Relaxed structures from a DFT study of the solute Al on the (111) surface of Cu (Fm-3m); unreconstructed, with the A step (close-packed, with a square microfacet), on the vicinal (557) surface with terraces 12.4 Å wide, one Al per 7.6 Å of step

They can include metastable forms, forms that only their symmetry keeps from distorting, and reference structures, such as a clean host or a free molecule. Many lattices were held, and may come from another functional.

A slab (1 Al and 83 Cu atoms), relaxed in PBEsol with the first 42 atoms held:
84
Lattice="7.5721 0 0 3.786 12.5568 0 0 0 23.7" pbc="T T F"
Cu 3.155 8.561 5.507
Cu 5.679 8.561 5.507
Cu 8.203 8.561 5.507
Cu 4.417 10.718 5.866
Cu 6.941 10.718 5.866
Cu 9.465 10.718 5.866
Cu 1.893 0.317 6.224
Cu 4.417 0.317 6.224
Cu 6.941 0.317 6.224
Cu 3.155 2.473 6.583
Cu 5.679 2.473 6.583
Cu 8.203 2.473 6.583
Cu 1.893 4.63 6.942
Cu 4.417 4.63 6.942
Cu 6.941 4.63 6.942
Cu 3.155 6.786 7.301
Cu 5.679 6.786 7.301
Cu 8.203 6.786 7.301
Cu 4.417 8.942 7.659
Cu 6.941 8.942 7.659
Cu 9.465 8.942 7.659
Cu 5.679 11.098 8.018
Cu 8.203 11.098 8.018
Cu 10.727 11.098 8.018
Cu 0.631 0.698 8.377
Cu 3.155 0.698 8.377
Cu 5.679 0.698 8.377
Cu 1.893 2.854 8.736
Cu 4.417 2.854 8.736
Cu 6.941 2.854 8.736
Cu 3.155 5.01 9.094
Cu 5.679 5.01 9.094
Cu 8.203 5.01 9.094
Cu 4.417 7.166 9.453
Cu 6.941 7.166 9.453
Cu 9.465 7.166 9.453
Cu 3.155 9.322 9.812
Cu 5.679 9.322 9.812
Cu 8.203 9.322 9.812
Cu 4.417 11.479 10.171
Cu 6.941 11.479 10.171
Cu 9.465 11.479 10.171
Cu 1.893 1.077 10.51
Cu 4.417 1.077 10.51
Cu 6.941 1.081 10.505
Cu 3.155 3.238 10.867
Cu 5.679 3.239 10.866
Cu 8.203 3.239 10.866
Cu 1.893 5.405 11.241
Cu 4.417 5.405 11.241
Cu 6.941 5.405 11.24
Cu 3.155 7.546 11.606
Cu 5.678 7.544 11.609
Cu 8.204 7.544 11.609
Cu 4.415 9.71 11.945
Cu 9.467 9.71 11.945
Cu 6.941 9.704 11.953
Cu 5.681 11.864 12.303
Cu 8.201 11.864 12.303
Cu 10.727 11.864 12.294
Cu 0.632 1.467 12.645
Cu 3.155 1.467 12.647
Cu 5.678 1.467 12.645
Cu 1.892 3.651 12.988
Cu 4.418 3.651 12.988
Cu 6.941 3.651 12.986
Cu 3.155 5.809 13.435
Cu 5.681 5.809 13.434
Cu 8.201 5.809 13.434
Cu 4.42 7.951 13.742
Cu 6.941 7.955 13.731
Cu 9.462 7.951 13.742
Cu 5.685 10.096 14.094
Cu 8.197 10.096 14.094
Al 3.155 10.075 14.221
Cu 4.421 12.237 14.437
Cu 6.941 12.236 14.428
Cu 9.462 12.237 14.437
Cu 1.895 1.805 14.768
Cu 4.415 1.805 14.768
Cu 6.941 1.806 14.767
Cu 3.155 3.912 15.047
Cu 5.68 3.909 15.045
Cu 8.202 3.909 15.045

A slab (1 Al and 83 Cu atoms), relaxed in PBEsol with the first 42 atoms held:
84
Lattice="7.5721 0 0 3.786 12.5568 0 0 0 23.7" pbc="T T F"
Cu 3.155 8.561 5.507
Cu 5.679 8.561 5.507
Cu 8.203 8.561 5.507
Cu 4.417 10.718 5.866
Cu 6.941 10.718 5.866
Cu 9.465 10.718 5.866
Cu 1.893 0.317 6.224
Cu 4.417 0.317 6.224
Cu 6.941 0.317 6.224
Cu 3.155 2.473 6.583
Cu 5.679 2.473 6.583
Cu 8.203 2.473 6.583
Cu 1.893 4.63 6.942
Cu 4.417 4.63 6.942
Cu 6.941 4.63 6.942
Cu 3.155 6.786 7.301
Cu 5.679 6.786 7.301
Cu 8.203 6.786 7.301
Cu 4.417 8.942 7.659
Cu 6.941 8.942 7.659
Cu 9.465 8.942 7.659
Cu 5.679 11.098 8.018
Cu 8.203 11.098 8.018
Cu 10.727 11.098 8.018
Cu 0.631 0.698 8.377
Cu 3.155 0.698 8.377
Cu 5.679 0.698 8.377
Cu 1.893 2.854 8.736
Cu 4.417 2.854 8.736
Cu 6.941 2.854 8.736
Cu 3.155 5.01 9.094
Cu 5.679 5.01 9.094
Cu 8.203 5.01 9.094
Cu 4.417 7.166 9.453
Cu 6.941 7.166 9.453
Cu 9.465 7.166 9.453
Cu 3.155 9.322 9.812
Cu 5.679 9.322 9.812
Cu 8.203 9.322 9.812
Cu 4.417 11.479 10.171
Cu 6.941 11.479 10.171
Cu 9.465 11.479 10.171
Cu 1.893 1.076 10.509
Cu 4.417 1.079 10.507
Cu 6.941 1.076 10.509
Cu 3.155 3.237 10.864
Cu 5.679 3.237 10.864
Cu 8.203 3.236 10.867
Cu 1.891 5.402 11.244
Cu 4.417 5.401 11.24
Cu 6.943 5.402 11.244
Cu 3.157 7.546 11.609
Cu 5.677 7.546 11.609
Cu 8.203 7.553 11.602
Cu 4.417 9.708 11.956
Cu 6.94 9.713 11.952
Cu 9.466 9.713 11.952
Cu 5.679 11.869 12.303
Cu 8.203 11.868 12.3
Cu 10.727 11.869 12.303
Cu 0.631 1.466 12.646
Cu 3.159 1.465 12.642
Cu 5.676 1.465 12.642
Cu 1.897 3.642 12.99
Cu 6.937 3.642 12.99
Cu 4.417 3.651 12.985
Cu 3.167 5.82 13.443
Cu 5.667 5.82 13.443
Al 8.203 5.825 13.545
Cu 4.417 7.974 13.74
Cu 6.934 7.979 13.742
Cu 9.472 7.979 13.742
Cu 3.156 10.104 14.089
Cu 5.678 10.104 14.089
Cu 8.203 10.103 14.085
Cu 4.417 12.225 14.429
Cu 6.945 12.225 14.428
Cu 9.462 12.225 14.428
Cu 1.901 1.777 14.769
Cu 4.417 1.801 14.768
Cu 6.933 1.777 14.769
Cu 3.15 3.906 15.044
Cu 5.684 3.906 15.044
Cu 8.203 3.846 15.074

A slab (1 Al and 83 Cu atoms), relaxed in PBEsol with the first 42 atoms held:
84
Lattice="7.5721 0 0 3.786 12.5568 0 0 0 23.7" pbc="T T F"
Cu 3.155 8.561 5.507
Cu 5.679 8.561 5.507
Cu 8.203 8.561 5.507
Cu 4.417 10.718 5.866
Cu 6.941 10.718 5.866
Cu 9.465 10.718 5.866
Cu 1.893 0.317 6.224
Cu 4.417 0.317 6.224
Cu 6.941 0.317 6.224
Cu 3.155 2.473 6.583
Cu 5.679 2.473 6.583
Cu 8.203 2.473 6.583
Cu 1.893 4.63 6.942
Cu 4.417 4.63 6.942
Cu 6.941 4.63 6.942
Cu 3.155 6.786 7.301
Cu 5.679 6.786 7.301
Cu 8.203 6.786 7.301
Cu 4.417 8.942 7.659
Cu 6.941 8.942 7.659
Cu 9.465 8.942 7.659
Cu 5.679 11.098 8.018
Cu 8.203 11.098 8.018
Cu 10.727 11.098 8.018
Cu 0.631 0.698 8.377
Cu 3.155 0.698 8.377
Cu 5.679 0.698 8.377
Cu 1.893 2.854 8.736
Cu 4.417 2.854 8.736
Cu 6.941 2.854 8.736
Cu 3.155 5.01 9.094
Cu 5.679 5.01 9.094
Cu 8.203 5.01 9.094
Cu 4.417 7.166 9.453
Cu 6.941 7.166 9.453
Cu 9.465 7.166 9.453
Cu 3.155 9.322 9.812
Cu 5.679 9.322 9.812
Cu 8.203 9.322 9.812
Cu 4.417 11.479 10.171
Cu 6.941 11.479 10.171
Cu 9.465 11.479 10.171
Cu 1.892 1.077 10.509
Cu 4.417 1.078 10.511
Cu 6.942 1.077 10.509
Cu 3.16 3.235 10.855
Cu 5.674 3.235 10.855
Cu 8.203 3.239 10.858
Cu 1.895 5.406 11.234
Cu 4.417 5.402 11.243
Cu 6.939 5.406 11.234
Cu 3.155 7.544 11.61
Cu 5.679 7.544 11.61
Cu 8.203 7.547 11.605
Cu 4.417 9.707 11.953
Cu 6.94 9.709 11.952
Cu 9.466 9.709 11.952
Cu 5.678 11.871 12.303
Cu 8.203 11.869 12.302
Cu 10.728 11.871 12.303
Cu 0.631 1.48 12.647
Cu 3.155 1.473 12.645
Cu 5.679 1.473 12.645
Cu 4.417 3.648 12.984
Cu 1.898 3.656 12.963
Cu 6.937 3.656 12.963
Cu 3.157 5.813 13.441
Cu 5.677 5.813 13.441
Cu 8.203 5.816 13.43
Cu 4.417 7.961 13.735
Cu 6.94 7.96 13.734
Cu 9.466 7.96 13.734
Cu 3.155 10.095 14.084
Cu 5.679 10.095 14.084
Cu 8.203 10.092 14.083
Cu 4.417 12.225 14.427
Cu 6.944 12.222 14.425
Cu 9.462 12.222 14.425
Cu 1.897 1.789 14.775
Cu 4.417 1.794 14.769
Cu 6.937 1.789 14.775
Cu 3.152 3.902 15.045
Cu 5.682 3.902 15.045
Al 8.203 3.926 15.113

A slab (1 Al and 84 Cu atoms), relaxed in PBEsol with the first 42 atoms held:
85
Lattice="7.5721 0 0 3.786 12.5568 0 0 0 23.7" pbc="T T F"
Cu 3.155 8.561 5.507
Cu 5.679 8.561 5.507
Cu 8.203 8.561 5.507
Cu 4.417 10.718 5.866
Cu 6.941 10.718 5.866
Cu 9.465 10.718 5.866
Cu 1.893 0.317 6.224
Cu 4.417 0.317 6.224
Cu 6.941 0.317 6.224
Cu 3.155 2.473 6.583
Cu 5.679 2.473 6.583
Cu 8.203 2.473 6.583
Cu 1.893 4.63 6.942
Cu 4.417 4.63 6.942
Cu 6.941 4.63 6.942
Cu 3.155 6.786 7.301
Cu 5.679 6.786 7.301
Cu 8.203 6.786 7.301
Cu 4.417 8.942 7.659
Cu 6.941 8.942 7.659
Cu 9.465 8.942 7.659
Cu 5.679 11.098 8.018
Cu 8.203 11.098 8.018
Cu 10.727 11.098 8.018
Cu 0.631 0.698 8.377
Cu 3.155 0.698 8.377
Cu 5.679 0.698 8.377
Cu 1.893 2.854 8.736
Cu 4.417 2.854 8.736
Cu 6.941 2.854 8.736
Cu 3.155 5.01 9.094
Cu 5.679 5.01 9.094
Cu 8.203 5.01 9.094
Cu 4.417 7.166 9.453
Cu 6.941 7.166 9.453
Cu 9.465 7.166 9.453
Cu 3.155 9.322 9.812
Cu 5.679 9.322 9.812
Cu 8.203 9.322 9.812
Cu 4.417 11.479 10.171
Cu 6.941 11.479 10.171
Cu 9.465 11.479 10.171
Cu 1.893 1.076 10.512
Cu 4.417 1.076 10.512
Cu 6.941 1.08 10.512
Cu 3.155 3.234 10.871
Cu 5.677 3.237 10.862
Cu 8.205 3.237 10.862
Cu 1.902 5.398 11.225
Cu 4.408 5.398 11.225
Cu 6.941 5.404 11.242
Cu 3.155 7.544 11.624
Cu 5.683 7.555 11.602
Cu 8.2 7.555 11.602
Cu 4.418 9.702 11.96
Cu 6.941 9.697 11.961
Cu 9.464 9.702 11.96
Cu 5.679 11.863 12.305
Cu 8.203 11.863 12.305
Cu 10.727 11.864 12.301
Cu 0.631 1.467 12.647
Cu 3.155 1.468 12.647
Cu 5.679 1.467 12.647
Cu 1.888 3.641 12.999
Cu 4.422 3.641 12.999
Cu 6.941 3.639 12.981
Cu 3.155 5.803 13.431
Cu 5.623 5.814 13.372
Cu 8.259 5.814 13.372
Cu 4.42 7.963 13.762
Cu 6.941 7.951 13.8
Cu 9.462 7.963 13.762
Cu 3.155 10.102 14.086
Cu 5.681 10.102 14.09
Cu 8.201 10.102 14.09
Cu 4.417 12.235 14.431
Cu 6.941 12.237 14.431
Cu 9.465 12.235 14.431
Cu 1.888 1.811 14.77
Cu 4.422 1.811 14.77
Cu 6.941 1.814 14.766
Cu 3.155 3.911 15.06
Cu 5.68 3.947 15.098
Cu 8.202 3.947 15.098
Al 6.941 6.073 15.407

A slab (1 Al and 84 Cu atoms), relaxed in PBEsol with the first 42 atoms held:
85
Lattice="7.5721 0 0 3.786 12.5568 0 0 0 23.7" pbc="T T F"
Cu 3.155 8.561 5.507
Cu 5.679 8.561 5.507
Cu 8.203 8.561 5.507
Cu 4.417 10.718 5.866
Cu 6.941 10.718 5.866
Cu 9.465 10.718 5.866
Cu 1.893 0.317 6.224
Cu 4.417 0.317 6.224
Cu 6.941 0.317 6.224
Cu 3.155 2.473 6.583
Cu 5.679 2.473 6.583
Cu 8.203 2.473 6.583
Cu 1.893 4.63 6.942
Cu 4.417 4.63 6.942
Cu 6.941 4.63 6.942
Cu 3.155 6.786 7.301
Cu 5.679 6.786 7.301
Cu 8.203 6.786 7.301
Cu 4.417 8.942 7.659
Cu 6.941 8.942 7.659
Cu 9.465 8.942 7.659
Cu 5.679 11.098 8.018
Cu 8.203 11.098 8.018
Cu 10.727 11.098 8.018
Cu 0.631 0.698 8.377
Cu 3.155 0.698 8.377
Cu 5.679 0.698 8.377
Cu 1.893 2.854 8.736
Cu 4.417 2.854 8.736
Cu 6.941 2.854 8.736
Cu 3.155 5.01 9.094
Cu 5.679 5.01 9.094
Cu 8.203 5.01 9.094
Cu 4.417 7.166 9.453
Cu 6.941 7.166 9.453
Cu 9.465 7.166 9.453
Cu 3.155 9.322 9.812
Cu 5.679 9.322 9.812
Cu 8.203 9.322 9.812
Cu 4.417 11.479 10.171
Cu 6.941 11.479 10.171
Cu 9.465 11.479 10.171
Cu 1.894 1.075 10.512
Cu 4.417 1.073 10.517
Cu 6.94 1.075 10.512
Cu 3.156 3.236 10.866
Cu 5.678 3.236 10.866
Cu 8.203 3.244 10.862
Cu 1.896 5.403 11.24
Cu 4.417 5.405 11.241
Cu 6.938 5.403 11.24
Cu 3.159 7.547 11.62
Cu 5.675 7.547 11.62
Cu 8.203 7.539 11.608
Cu 4.417 9.71 11.945
Cu 6.949 9.703 11.936
Cu 9.457 9.703 11.936
Cu 5.678 11.866 12.299
Cu 8.203 11.86 12.324
Cu 10.728 11.866 12.299
Cu 0.631 1.48 12.635
Cu 3.154 1.46 12.653
Cu 5.68 1.46 12.653
Cu 4.417 3.649 12.986
Cu 1.895 3.652 12.988
Cu 6.939 3.652 12.988
Cu 3.159 5.814 13.435
Cu 5.675 5.814 13.435
Cu 8.203 5.807 13.43
Cu 6.946 7.947 13.739
Cu 9.46 7.947 13.739
Cu 4.417 7.967 13.787
Cu 3.113 10.081 14.06
Cu 5.721 10.081 14.06
Cu 8.203 10.084 14.093
Cu 4.417 12.273 14.424
Cu 6.935 12.222 14.466
Cu 9.471 12.222 14.466
Cu 1.895 1.812 14.775
Cu 4.417 1.797 14.768
Cu 6.939 1.812 14.775
Cu 3.158 3.913 15.044
Cu 5.676 3.913 15.044
Cu 8.203 3.918 15.044
Al 4.417 10.471 16.028

A slab (1 Al and 84 Cu atoms), relaxed in PBEsol with the first 42 atoms held:
85
Lattice="7.5721 0 0 3.786 12.5568 0 0 0 23.7" pbc="T T F"
Cu 3.155 8.561 5.507
Cu 5.679 8.561 5.507
Cu 8.203 8.561 5.507
Cu 4.417 10.718 5.866
Cu 6.941 10.718 5.866
Cu 9.465 10.718 5.866
Cu 1.893 0.317 6.224
Cu 4.417 0.317 6.224
Cu 6.941 0.317 6.224
Cu 3.155 2.473 6.583
Cu 5.679 2.473 6.583
Cu 8.203 2.473 6.583
Cu 1.893 4.63 6.942
Cu 4.417 4.63 6.942
Cu 6.941 4.63 6.942
Cu 3.155 6.786 7.301
Cu 5.679 6.786 7.301
Cu 8.203 6.786 7.301
Cu 4.417 8.942 7.659
Cu 6.941 8.942 7.659
Cu 9.465 8.942 7.659
Cu 5.679 11.098 8.018
Cu 8.203 11.098 8.018
Cu 10.727 11.098 8.018
Cu 0.631 0.698 8.377
Cu 3.155 0.698 8.377
Cu 5.679 0.698 8.377
Cu 1.893 2.854 8.736
Cu 4.417 2.854 8.736
Cu 6.941 2.854 8.736
Cu 3.155 5.01 9.094
Cu 5.679 5.01 9.094
Cu 8.203 5.01 9.094
Cu 4.417 7.166 9.453
Cu 6.941 7.166 9.453
Cu 9.465 7.166 9.453
Cu 3.155 9.322 9.812
Cu 5.679 9.322 9.812
Cu 8.203 9.322 9.812
Cu 4.417 11.479 10.171
Cu 6.941 11.479 10.171
Cu 9.465 11.479 10.171
Cu 1.893 1.077 10.511
Cu 4.417 1.078 10.51
Cu 6.941 1.078 10.51
Cu 3.155 3.238 10.864
Cu 5.679 3.237 10.864
Cu 8.203 3.238 10.864
Cu 1.893 5.407 11.244
Cu 4.418 5.403 11.24
Cu 6.94 5.403 11.24
Cu 3.162 7.545 11.605
Cu 5.679 7.543 11.626
Cu 8.196 7.545 11.605
Cu 4.421 9.702 11.949
Cu 6.937 9.702 11.949
Cu 9.465 9.709 11.932
Cu 5.679 11.859 12.307
Cu 8.205 11.869 12.303
Cu 10.725 11.869 12.303
Cu 0.631 1.466 12.644
Cu 3.155 1.466 12.644
Cu 5.679 1.463 12.649
Cu 1.893 3.647 12.985
Cu 4.418 3.648 12.986
Cu 6.94 3.648 12.986
Cu 3.161 5.799 13.435
Cu 5.679 5.814 13.435
Cu 8.197 5.799 13.435
Cu 9.465 7.917 13.71
Cu 4.41 7.958 13.772
Cu 6.949 7.958 13.772
Cu 3.195 10.12 14.072
Cu 5.679 10.101 14.099
Cu 8.163 10.12 14.072
Cu 4.422 12.242 14.437
Cu 6.936 12.242 14.437
Cu 9.465 12.213 14.464
Cu 1.893 1.803 14.77
Cu 4.42 1.798 14.768
Cu 6.938 1.798 14.768
Cu 3.156 3.901 15.045
Cu 5.679 3.909 15.042
Cu 8.202 3.901 15.045
Al 9.465 9.094 15.802
